Relaxed surfaces of LiBiO2 (P-3m1)

Miller indices refer to the conventional cell with roughly a = 3.6 Å, c = 9.0 Å. A slab's termination, or an adsorbate's site, needn't be the most stable one. Unless it was free, the lattice is the bulk crystal's, which may come from another functional.

A (0001) slab (4 Bi, 4 Li and 8 O atoms), relaxed in r2SCAN+rVV10:
16
Lattice="3.553 0 0 -1.7765 3.077 0 0 0 32.1996" pbc="T T F"
O 0 2.051 7.231
Bi 0 0 8.155
O 1.777 1.026 9.813
Li 0 2.051 10.414
Li 1.777 1.026 11.717
O 0 2.051 12.318
Bi 0 0 13.975
O 1.777 1.026 14.901
O 0 2.051 17.299
Bi 0 0 18.225
O 1.777 1.026 19.882
Li 0 2.051 20.483
Li 1.777 1.026 21.786
O 0 2.051 22.387
Bi 0 0 24.045
O 1.777 1.026 24.969

A (0001) slab (6 Bi, 6 Li and 12 O atoms), relaxed in r2SCAN+rVV10 with the first 8 atoms held:
24
Lattice="3.553 0 0 -1.7765 3.077 0 0 0 42.2685" pbc="T T F"
O 0 2.051 17.299
Bi 0 0 18.224
O 1.777 1.026 19.882
Li 0 2.051 20.483
Li 1.777 1.026 21.786
O 0 2.051 22.386
Bi 0 0 24.044
O 1.777 1.026 24.97
O 0 2.051 7.231
Bi 0 0 8.155
O 1.777 1.026 9.813
Li 0 2.051 10.414
Li 1.777 1.026 11.717
O 0 2.051 12.318
Bi 0 0 13.975
O 1.777 1.026 14.901
O 0 2.051 27.368
Bi 0 0 28.294
O 1.777 1.026 29.951
Li 0 2.051 30.552
Li 1.777 1.026 31.855
O 0 2.051 32.456
Bi 0 0 34.114
O 1.777 1.026 35.038
